Relaxed structures: bilayer TiTeSe

The layers stand free in vacuum.

One layer alone (1 Se, 1 Te and 1 Ti atoms), relaxed in r2SCAN+rVV10:
3
Lattice="3.6525 0 0 -1.8263 3.1632 0 0 0 25.92" pbc="T T F"
Se 0 2.109 14.579
Ti 0 0 15.973
Te 1.826 1.054 17.799
